Relaxed structures: P63/mmc PtSb(10-10) on I-42d ZnSnP2(101)

3 cells of PtSb(10-10) on 2 of ZnSnP2(101), with [0001] along [010]; the film is strained by +2.0% and +1.1% in the plane and −1.5% along its normal. The learned potential PET-MAD placed the film on the substrate, for up to three pairs of terminations. DFT then relaxed up to 6 Å on each side of the interface, with the rest of the substrate held and the rest of the film rigid, and the same atoms of each slab alone.

The interface (40 P, 24 Pt, 24 Sb, 20 Sn and 20 Zn atoms), relaxed in r2SCAN+rVV10:
128
Lattice="5.6306 0 0 0 12.6116 0 0 0 51.84" pbc="T T F"
P 3.436 7.502 6.65
P 4.135 11.939 7.398
P 1.857 6.051 7.512
Zn 2.985 9.81 7.46
Zn 0.897 3.569 7.62
Sn 2.649 1.422 8.091
Sn 5.453 7.52 8.297
P 4.492 3.18 8.875
P 1.253 9.507 8.961
Sn 5.478 11.521 9.495
Sn 2.96 5.093 9.636
P 1.448 0.72 10.268
P 4.223 7.065 10.426
Zn 0.043 2.511 10.839
Zn 2.73 8.911 10.792
P 1.301 4.44 11.441
P 4.07 10.764 11.46
Zn 2.815 0.032 12.093
Zn 0 6.338 12.093
P 4.223 1.867 12.612
P 1.408 8.173 12.612
Sn 2.815 3.813 13.352
Sn 0 10.119 13.352
P 4.346 5.704 13.982
P 1.531 12.01 13.982
Sn 0 1.289 14.612
Sn 2.815 7.595 14.612
P 1.408 3.234 15.352
P 4.223 9.54 15.352
Zn 0 5.07 15.871
Zn 2.815 11.376 15.871
P 4.1 0.655 16.501
P 1.285 6.961 16.501
Zn 2.815 2.546 17.131
Zn 0 8.851 17.131
P 4.223 4.381 17.651
P 1.408 10.687 17.651
Sn 0 0.021 18.391
Sn 2.815 6.327 18.391
P 1.531 1.912 19.02
P 4.346 8.218 19.02
Sn 0 3.803 19.65
Sn 2.815 10.108 19.65
P 1.408 5.748 20.39
P 4.223 12.054 20.39
Zn 2.815 1.278 20.91
Zn 0 7.584 20.91
P 4.1 3.169 21.54
P 1.285 9.475 21.54
Zn 2.815 5.059 22.169
Zn 0 11.365 22.169
P 1.408 0.589 22.689
P 4.223 6.895 22.689
Sn 0 2.535 23.429
Sn 2.815 8.841 23.429
P 1.531 4.426 24.059
P 4.346 10.732 24.059
Sn 2.815 0.011 24.688
Sn 0 6.316 24.688
P 4.223 1.956 25.428
P 1.408 8.262 25.428
Zn 2.833 3.808 25.928
Zn 0.01 10.103 25.949
P 4.084 5.708 26.571
P 1.32 11.96 26.615
Zn 0.025 1.243 27.125
Zn 2.821 7.601 27.255
P 1.374 3.099 27.645
P 4.253 9.424 27.742
Sn 0.017 5.068 28.43
Sn 2.841 11.325 28.562
P 4.379 0.678 29.006
P 1.479 6.978 29.181
Sn 2.784 2.561 29.636
Sn 5.54 8.839 29.835
P 3.888 4.717 30.224
Zn 0.312 0.047 30.637
P 1.52 10.672 30.673
Zn 1.928 6.263 31.365
P 1.492 1.795 31.625
Sb 4.303 8.276 32.389
Sb 4.137 12.307 32.548
Sb 4.526 4.154 32.587
Pt 2.445 10.283 32.793
Pt 2.997 1.863 33.466
Pt 0.292 6.242 33.454
Pt 0.161 2.034 33.626
Pt 3.054 6.168 33.611
Pt 5.439 10.324 33.74
Sb 1.539 8.353 34.615
Sb 1.4 12.391 34.631
Sb 1.63 4.117 34.73
Sb 4.318 1.983 35.909
Sb 4.427 6.218 35.924
Sb 4.268 10.402 36.028
Pt 2.893 8.29 37.04
Pt 2.844 12.478 36.984
Pt 0.129 4.108 37.05
Pt 2.953 4.115 37.089
Pt 0.097 8.348 37.084
Pt 0.053 12.497 37.126
Sb 1.496 2.001 38.224
Sb 1.496 6.205 38.224
Sb 1.496 10.408 38.224
Sb 4.312 4.103 39.442
Sb 4.312 8.307 39.442
Sb 4.312 12.511 39.442
Pt 0.082 2 40.592
Pt 2.908 2.001 40.59
Pt 0.082 6.204 40.592
Pt 2.908 6.205 40.59
Pt 0.082 10.407 40.592
Pt 2.908 10.409 40.59
Sb 1.495 4.101 41.712
Sb 1.495 8.305 41.712
Sb 1.495 12.509 41.712
Sb 4.313 1.997 43.028
Sb 4.313 6.201 43.028
Sb 4.313 10.405 43.028
Pt 0.102 4.095 44.016
Pt 2.887 4.1 44.012
Pt 0.102 8.299 44.016
Pt 2.887 8.303 44.012
Pt 0.102 12.503 44.016
Pt 2.887 12.507 44.012
Sb 1.498 1.998 45.197
Sb 1.498 6.202 45.197
Sb 1.498 10.406 45.197

The strained slab of P63/mmc PtSb(10-10) alone (24 Pt and 24 Sb atoms), relaxed in r2SCAN+rVV10:
48
Lattice="5.6306 0 0 0 12.6116 0 0 0 25.92" pbc="T T F"
Sb 4.313 4.104 6.646
Sb 4.313 8.308 6.646
Sb 4.313 12.512 6.646
Pt 0.079 2.002 7.796
Pt 2.917 2.001 7.796
Pt 0.079 6.206 7.796
Pt 2.917 6.205 7.796
Pt 0.079 10.41 7.796
Pt 2.917 10.409 7.796
Sb 1.498 4.104 8.756
Sb 1.498 8.307 8.756
Sb 1.498 12.511 8.756
Sb 4.313 2.004 10.096
Sb 4.313 6.208 10.096
Sb 4.313 10.412 10.096
Pt 0.097 4.106 11.204
Pt 2.898 4.106 11.203
Pt 0.097 8.31 11.205
Pt 2.898 8.31 11.203
Pt 0.097 12.514 11.204
Pt 2.898 12.514 11.204
Sb 1.497 2.005 12.353
Sb 1.497 6.208 12.353
Sb 1.497 10.412 12.353
Sb 4.313 4.107 13.571
Sb 4.313 8.311 13.571
Sb 4.313 12.515 13.571
Pt 0.083 2.004 14.72
Pt 2.909 2.005 14.719
Pt 0.083 6.207 14.72
Pt 2.909 6.209 14.719
Pt 0.083 10.411 14.72
Pt 2.909 10.413 14.719
Sb 1.496 4.105 15.841
Sb 1.496 8.309 15.841
Sb 1.496 12.513 15.841
Sb 4.314 2.001 17.157
Sb 4.314 6.205 17.157
Sb 4.314 10.409 17.157
Pt 0.103 4.099 18.145
Pt 2.889 4.104 18.141
Pt 0.103 8.303 18.145
Pt 2.889 8.307 18.141
Pt 0.103 12.507 18.145
Pt 2.889 12.511 18.141
Sb 1.499 2.002 19.326
Sb 1.499 6.206 19.326
Sb 1.499 10.41 19.326

The interface (40 P, 24 Pt, 24 Sb, 20 Sn and 20 Zn atoms), relaxed in r2SCAN+rVV10:
128
Lattice="5.6306 0 0 0 12.6116 0 0 0 53.76" pbc="T T F"
P 1.626 2.097 7.416
Zn 0.043 0.63 7.894
Zn 0.43 3.7 8.623
P 1.545 5.768 8.671
P 4.13 11.84 8.723
Sn 2.813 1.265 9.467
Sn 0.311 7.521 9.899
P 1.612 9.582 9.935
P 4.363 3.159 10.138
Sn 2.852 5.058 10.727
Sn 5.618 11.353 10.725
P 1.412 0.689 11.495
P 4.161 7.052 11.537
Zn 0.03 2.533 12.022
Zn 2.757 8.938 11.967
P 1.298 4.45 12.634
P 4.097 10.756 12.644
Zn 2.815 0.032 13.27
Zn 0 6.338 13.27
P 4.223 1.867 13.789
P 1.408 8.173 13.789
Sn 2.815 3.813 14.529
Sn 0 10.119 14.529
P 4.346 5.704 15.159
P 1.531 12.01 15.159
Sn 0 1.289 15.789
Sn 2.815 7.595 15.789
P 1.408 3.234 16.529
P 4.223 9.54 16.529
Zn 0 5.07 17.048
Zn 2.815 11.376 17.048
P 4.1 0.655 17.678
P 1.285 6.961 17.678
Zn 2.815 2.546 18.308
Zn 0 8.851 18.308
P 4.223 4.381 18.827
P 1.408 10.687 18.827
Sn 0 0.021 19.567
Sn 2.815 6.327 19.567
P 1.531 1.912 20.197
P 4.346 8.218 20.197
Sn 0 3.803 20.827
Sn 2.815 10.108 20.827
P 1.408 5.748 21.567
P 4.223 12.054 21.567
Zn 2.815 1.278 22.087
Zn 0 7.584 22.087
P 4.1 3.169 22.716
P 1.285 9.475 22.716
Zn 2.815 5.059 23.346
Zn 0 11.365 23.346
P 1.408 0.589 23.866
P 4.223 6.895 23.866
Sn 0 2.535 24.606
Sn 2.815 8.841 24.606
P 1.531 4.426 25.235
P 4.346 10.732 25.235
Sn 2.815 0.011 25.865
Sn 0 6.316 25.865
P 4.223 1.956 26.605
P 1.408 8.262 26.605
Zn 0.049 10.139 27.056
Zn 2.777 3.751 27.165
P 4.099 5.643 27.739
P 1.254 12.055 27.733
Zn 2.824 7.52 28.361
Zn 5.601 1.316 28.478
P 4.153 9.457 28.69
P 1.451 3.061 29.044
Sn 5.628 5.016 29.632
Sn 2.839 11.434 29.573
P 1.575 6.873 30.274
P 4.323 0.657 30.46
Sn 0.07 8.872 30.53
Sn 2.601 2.382 31.267
P 1.264 10.895 31.447
P 4.114 4.457 31.6
P 4.091 8.213 32.289
Zn 2.721 6.259 32.351
Zn 2.858 10.066 32.87
Sb 5.211 12.567 33.051
Pt 1.536 1.655 33.54
Sb 0.006 3.844 33.564
Sb 0.27 8.019 33.983
Pt 1.454 5.766 34.536
Pt 4.156 1.97 34.744
Pt 1.347 10.21 34.935
Pt 4.237 10.796 34.872
Pt 4.154 6.306 35.096
Sb 2.428 0.053 35.521
Sb 2.952 4.036 35.887
Sb 3.091 8.508 36.016
Sb 5.572 1.996 37.04
Sb 0.23 6.214 37.132
Sb 5.619 10.54 37.198
Pt 1.526 0.031 38.109
Pt 1.471 3.978 38.148
Pt 1.527 8.387 38.221
Pt 4.305 4.228 38.311
Pt 4.369 8.368 38.367
Pt 4.307 12.61 38.412
Sb 2.947 2.072 39.423
Sb 2.947 6.276 39.423
Sb 2.947 10.48 39.423
Sb 0.132 4.175 40.641
Sb 0.132 8.378 40.641
Sb 0.132 12.582 40.641
Pt 1.533 2.071 41.791
Pt 4.36 2.073 41.789
Pt 1.533 6.275 41.791
Pt 4.36 6.276 41.789
Pt 1.533 10.479 41.791
Pt 4.36 10.48 41.789
Sb 2.946 4.173 42.911
Sb 2.946 8.376 42.911
Sb 2.946 12.58 42.911
Sb 0.134 2.068 44.227
Sb 0.134 6.272 44.227
Sb 0.134 10.476 44.227
Pt 1.553 4.166 45.215
Pt 4.339 4.171 45.211
Pt 1.553 8.37 45.215
Pt 4.339 8.375 45.211
Pt 1.553 12.574 45.215
Pt 4.339 12.579 45.211
Sb 2.949 2.07 46.396
Sb 2.949 6.274 46.396
Sb 2.949 10.477 46.396
